Relaxed structures from a DFT study of HNMe2 adsorbed on bare Co(0001)

They can include metastable forms and reference structures, such as a clean host or a free molecule. Learned potentials proposed many of the starting structures, and made any amorphous part.

A slab (C2Co64H7N, net moment 115.3 μB), relaxed in r2SCAN+rVV10 with the first 32 atoms held:
74
Lattice="9.8533 0 0 -4.9267 8.5332 0 0 0 27" pbc="T T F"
Co 0 1.422 5
Co 2.463 1.422 5
Co 4.927 1.422 5
Co 7.39 1.422 5
Co -1.232 3.555 5
Co 1.232 3.555 5
Co 3.695 3.555 5
Co 6.158 3.555 5
Co -2.463 5.689 5
Co 0 5.689 5
Co 2.463 5.689 5
Co 4.927 5.689 5
Co -3.695 7.822 5
Co -1.232 7.822 5
Co 1.232 7.822 5
Co 3.695 7.822 5
Co 1.232 0.711 7.001
Co 3.695 0.711 7.001
Co 6.158 0.711 7.001
Co 8.622 0.711 7.001
Co 0 2.844 7.001
Co 2.463 2.844 7.001
Co 4.927 2.844 7.001
Co 7.39 2.844 7.001
Co -1.232 4.978 7.001
Co 1.232 4.978 7.001
Co 3.695 4.978 7.001
Co 6.158 4.978 7.001
Co -2.463 7.111 7.001
Co 0 7.111 7.001
Co 2.463 7.111 7.001
Co 4.927 7.111 7.001
Co -3.735 7.852 9.048
Co -0.041 1.445 9.063
Co 2.422 1.445 9.063
Co 4.889 1.444 9.052
Co 7.346 1.444 9.053
Co -1.269 3.577 9.052
Co 1.19 3.58 9.06
Co 3.65 3.575 9.051
Co 6.118 3.6 9.092
Co -2.525 5.7 9.094
Co -0.042 5.716 9.052
Co 2.425 5.715 9.052
Co 4.909 5.698 9.092
Co -1.269 7.843 9.052
Co 1.192 7.846 9.072
Co 3.653 7.843 9.053
Co 1.198 0.729 10.993
Co 3.661 0.73 10.989
Co 6.124 0.733 10.994
Co 8.589 0.729 10.988
Co 4.886 2.85 10.969
Co -0.033 2.862 10.985
Co 2.429 2.862 10.985
Co 7.362 2.85 10.968
Co -1.251 4.999 10.968
Co 1.198 4.997 10.984
Co 3.648 4.998 10.967
Co -2.49 7.148 10.966
Co -0.036 7.13 10.994
Co 2.431 7.13 10.993
Co 4.887 7.146 10.964
Co 6.126 4.996 11.215
N 6.137 5.085 13.336
H 6.137 6.095 13.464
H -1.621 5.036 13.569
H 4.043 5.033 13.58
H 4.865 3.478 13.794
H 7.414 3.48 13.79
C 4.931 4.55 13.992
C -2.506 4.552 13.986
H -2.537 4.718 15.07
H 4.967 4.716 15.075

A slab (C2Co64H7N, net moment 115.3 μB), relaxed in r2SCAN+rVV10 with the first 32 atoms held:
74
Lattice="9.8533 0 0 -4.9267 8.5332 0 0 0 27" pbc="T T F"
Co 0 1.422 5
Co 2.463 1.422 5
Co 4.927 1.422 5
Co 7.39 1.422 5
Co -1.232 3.555 5
Co 1.232 3.555 5
Co 3.695 3.555 5
Co 6.158 3.555 5
Co -2.463 5.689 5
Co 0 5.689 5
Co 2.463 5.689 5
Co 4.927 5.689 5
Co -3.695 7.822 5
Co -1.232 7.822 5
Co 1.232 7.822 5
Co 3.695 7.822 5
Co 1.232 0.711 7.001
Co 3.695 0.711 7.001
Co 6.158 0.711 7.001
Co 8.622 0.711 7.001
Co 0 2.844 7.001
Co 2.463 2.844 7.001
Co 4.927 2.844 7.001
Co 7.39 2.844 7.001
Co -1.232 4.978 7.001
Co 1.232 4.978 7.001
Co 3.695 4.978 7.001
Co 6.158 4.978 7.001
Co -2.463 7.111 7.001
Co 0 7.111 7.001
Co 2.463 7.111 7.001
Co 4.927 7.111 7.001
Co -1.273 3.586 9.049
Co -0.063 1.434 9.092
Co 2.422 1.449 9.052
Co 4.886 1.448 9.051
Co 7.37 1.433 9.093
Co 1.194 3.577 9.05
Co 3.654 3.579 9.07
Co 6.116 3.577 9.051
Co -2.505 5.713 9.063
Co -0.041 5.712 9.063
Co 2.425 5.712 9.051
Co 4.882 5.713 9.051
Co -3.732 7.843 9.051
Co -1.274 7.846 9.064
Co 1.184 7.842 9.051
Co 3.653 7.87 9.095
Co 1.213 0.733 10.965
Co 3.661 0.732 10.988
Co 6.11 0.728 10.968
Co -0.024 2.879 10.965
Co 2.424 2.862 10.996
Co 4.893 2.863 10.987
Co 7.353 2.878 10.967
Co -1.265 4.999 10.99
Co 1.198 4.997 10.988
Co 3.66 4.999 10.988
Co 6.123 4.997 10.984
Co -2.497 7.131 10.991
Co -0.037 7.13 10.992
Co 2.418 7.12 10.97
Co 4.902 7.121 10.968
Co 8.585 0.73 11.219
N 8.652 0.771 13.338
H -0.308 1.24 13.469
H 7.634 2.603 13.57
H 4.658 7.429 13.584
H 6.636 1.155 13.788
H 2.897 7.426 13.781
C 7.616 1.593 13.987
C 3.811 7.985 13.99
H 7.775 1.644 15.07
H 3.929 8.091 15.075

A slab (C2Co64H7N, net moment 115.4 μB), relaxed in r2SCAN+rVV10 with the first 32 atoms held:
74
Lattice="9.8533 0 0 -4.9267 8.5332 0 0 0 27" pbc="T T F"
Co 0 1.422 5
Co 2.463 1.422 5
Co 4.927 1.422 5
Co 7.39 1.422 5
Co -1.232 3.555 5
Co 1.232 3.555 5
Co 3.695 3.555 5
Co 6.158 3.555 5
Co -2.463 5.689 5
Co 0 5.689 5
Co 2.463 5.689 5
Co 4.927 5.689 5
Co -3.695 7.822 5
Co -1.232 7.822 5
Co 1.232 7.822 5
Co 3.695 7.822 5
Co 1.232 0.711 7.001
Co 3.695 0.711 7.001
Co 6.158 0.711 7.001
Co 8.622 0.711 7.001
Co 0 2.844 7.001
Co 2.463 2.844 7.001
Co 4.927 2.844 7.001
Co 7.39 2.844 7.001
Co -1.232 4.978 7.001
Co 1.232 4.978 7.001
Co 3.695 4.978 7.001
Co 6.158 4.978 7.001
Co -2.463 7.111 7.001
Co 0 7.111 7.001
Co 2.463 7.111 7.001
Co 4.927 7.111 7.001
Co 2.424 1.446 9.059
Co 4.884 1.446 9.058
Co -0.04 1.453 9.066
Co 7.347 1.453 9.065
Co -1.272 3.574 9.082
Co 1.187 3.579 9.068
Co 3.654 3.582 9.056
Co 6.122 3.578 9.067
Co -2.504 5.714 9.059
Co -0.041 5.714 9.059
Co 2.423 5.714 9.063
Co 4.886 5.714 9.063
Co -3.737 7.846 9.059
Co -1.273 7.847 9.062
Co 1.191 7.846 9.059
Co 3.654 7.844 9.055
Co 1.2 0.725 10.98
Co 3.661 0.731 10.988
Co 6.122 0.724 10.98
Co 8.587 0.718 10.969
Co -0.026 2.867 11.023
Co 2.437 2.863 10.98
Co 4.885 2.863 10.98
Co 7.347 2.867 11.023
Co -1.266 5.008 10.984
Co 1.204 5.006 10.985
Co 3.66 4.999 10.991
Co 6.117 5.006 10.984
Co -2.497 7.133 10.989
Co -0.034 7.133 10.989
Co 2.43 7.135 10.993
Co 4.891 7.135 10.993
H -0.032 2.972 13.125
H 7.352 2.981 13.121
H 8.579 0.872 13.793
C -0.071 2.477 14.14
C 7.385 2.485 14.136
H 0.81 1.842 14.224
H 6.499 1.856 14.217
N 8.581 1.727 14.342
H -0.005 3.296 14.861
H 7.322 3.305 14.856

A slab (C2Co64H7N, net moment 103.6 μB), relaxed in rev-vdW-DF2 with the first 32 atoms held:
74
Lattice="9.8918 0 0 -4.9459 8.5665 0 0 0 27.1053" pbc="T T F"
Co 0 1.428 5.019
Co 2.473 1.428 5.019
Co 4.946 1.428 5.019
Co 7.419 1.428 5.019
Co -1.237 3.569 5.019
Co 1.237 3.569 5.019
Co 3.709 3.569 5.019
Co 6.182 3.569 5.019
Co -2.473 5.711 5.019
Co 0 5.711 5.019
Co 2.473 5.711 5.019
Co 4.946 5.711 5.019
Co -3.709 7.853 5.019
Co -1.237 7.853 5.019
Co 1.237 7.853 5.019
Co 3.709 7.853 5.019
Co 1.237 0.714 7.028
Co 3.709 0.714 7.028
Co 6.182 0.714 7.028
Co 8.656 0.714 7.028
Co 0 2.855 7.028
Co 2.473 2.855 7.028
Co 4.946 2.855 7.028
Co 7.419 2.855 7.028
Co -1.237 4.997 7.028
Co 1.237 4.997 7.028
Co 3.709 4.997 7.028
Co 6.182 4.997 7.028
Co -2.473 7.139 7.028
Co 0 7.139 7.028
Co 2.473 7.139 7.028
Co 4.946 7.139 7.028
Co 0.01 1.422 9.068
Co 2.482 1.422 9.068
Co 4.958 1.421 9.064
Co 7.426 1.42 9.064
Co -1.225 3.562 9.059
Co 1.246 3.564 9.066
Co 3.718 3.563 9.06
Co 6.193 3.585 9.089
Co -2.483 5.694 9.09
Co 0.01 5.709 9.063
Co 2.484 5.71 9.065
Co 4.975 5.694 9.092
Co -3.7 7.85 9.059
Co -1.224 7.846 9.063
Co 1.246 7.847 9.072
Co 3.716 7.845 9.064
Co 1.244 0.711 11.017
Co 3.716 0.709 11.016
Co 6.188 0.709 11.016
Co 8.662 0.709 11.016
Co 0.01 2.85 11.011
Co 2.477 2.85 11.01
Co 4.944 2.837 10.994
Co 7.435 2.835 10.994
Co -1.211 4.995 10.991
Co 1.243 4.994 11.012
Co 3.697 4.995 10.993
Co 0.006 7.136 11.015
Co 2.48 7.136 11.018
Co -2.459 7.154 10.99
Co 4.944 7.155 10.992
Co 6.189 4.989 11.19
N 6.194 5.097 13.313
H 6.209 6.121 13.409
H -1.593 5.033 13.555
H 4.088 5.089 13.556
H 4.888 3.515 13.821
H 7.459 3.479 13.811
C -2.491 4.563 13.982
C 4.974 4.599 13.986
H -2.527 4.758 15.069
H 5.015 4.801 15.072

A slab (C2Co64H7N, net moment 105.7 μB), relaxed in vdW-DF2 with the first 32 atoms held:
74
Lattice="10.2031 0 0 -5.1016 8.8362 0 0 0 27.9585" pbc="T T F"
Co 0 1.472 5.178
Co 2.55 1.472 5.178
Co 5.102 1.472 5.178
Co 7.652 1.472 5.178
Co -1.276 3.681 5.178
Co 1.276 3.681 5.178
Co 3.826 3.681 5.178
Co 6.377 3.681 5.178
Co -2.55 5.891 5.178
Co 0 5.891 5.178
Co 2.55 5.891 5.178
Co 5.102 5.891 5.178
Co -3.826 8.1 5.178
Co -1.276 8.1 5.178
Co 1.276 8.1 5.178
Co 3.826 8.1 5.178
Co 1.276 0.736 7.249
Co 3.826 0.736 7.249
Co 6.377 0.736 7.249
Co 8.928 0.736 7.249
Co 0 2.945 7.249
Co 2.55 2.945 7.249
Co 5.102 2.945 7.249
Co 7.652 2.945 7.249
Co -1.276 5.155 7.249
Co 1.276 5.155 7.249
Co 3.826 5.155 7.249
Co 6.377 5.155 7.249
Co -2.55 7.363 7.249
Co 0 7.363 7.249
Co 2.55 7.363 7.249
Co 5.102 7.363 7.249
Co 7.662 1.462 9.35
Co -1.261 3.671 9.347
Co 3.837 3.672 9.347
Co 0.013 5.887 9.348
Co 2.564 5.888 9.349
Co -3.814 8.095 9.347
Co 0.012 1.464 9.357
Co 2.563 1.464 9.357
Co 5.117 1.463 9.35
Co 1.288 3.674 9.355
Co 6.39 3.7 9.387
Co -2.563 5.869 9.387
Co 5.138 5.87 9.39
Co -1.261 8.091 9.35
Co 1.288 8.092 9.363
Co 3.835 8.09 9.351
Co 5.101 2.922 11.337
Co 7.673 2.92 11.338
Co -1.243 5.15 11.332
Co 3.813 5.15 11.333
Co -2.533 7.377 11.336
Co 5.102 7.38 11.338
Co 1.285 0.731 11.362
Co 3.836 0.729 11.361
Co 6.386 0.731 11.361
Co 8.937 0.73 11.36
Co 0.012 2.937 11.357
Co 2.558 2.937 11.355
Co 1.284 5.149 11.356
Co 0.008 7.358 11.36
Co 2.561 7.358 11.362
Co 6.385 5.142 11.585
N 6.39 5.257 13.839
H 6.412 6.273 13.936
H -1.705 5.172 14.093
H 4.279 5.261 14.092
H 7.654 3.636 14.356
H 5.059 3.693 14.363
C -2.596 4.713 14.52
C 5.15 4.768 14.522
H -2.628 4.913 15.597
H 5.19 4.971 15.598

The free adsorbate (C2H7N), relaxed in rev-vdW-DF2:
10
C2H7N
C 1.195 0.215 -0.068
N 0.007 -0.103 0.711
C -1.213 -0.035 -0.08
H 2.093 0.087 0.551
H 1.309 -0.401 -0.986
H 1.151 1.27 -0.382
H 0.102 -1.034 1.119
H -2.072 -0.344 0.53
H -1.189 -0.662 -0.999
H -1.383 1.006 -0.396

The free adsorbate (C2H7N), relaxed in vdW-DF2:
10
C2H7N
C 1.21 0.219 -0.072
N 0.007 -0.099 0.718
C -1.229 -0.034 -0.084
H 2.098 0.085 0.548
H 1.318 -0.397 -0.98
H 1.167 1.266 -0.382
H 0.101 -1.031 1.113
H -2.076 -0.348 0.526
H -1.198 -0.659 -0.992
H -1.398 0.999 -0.396
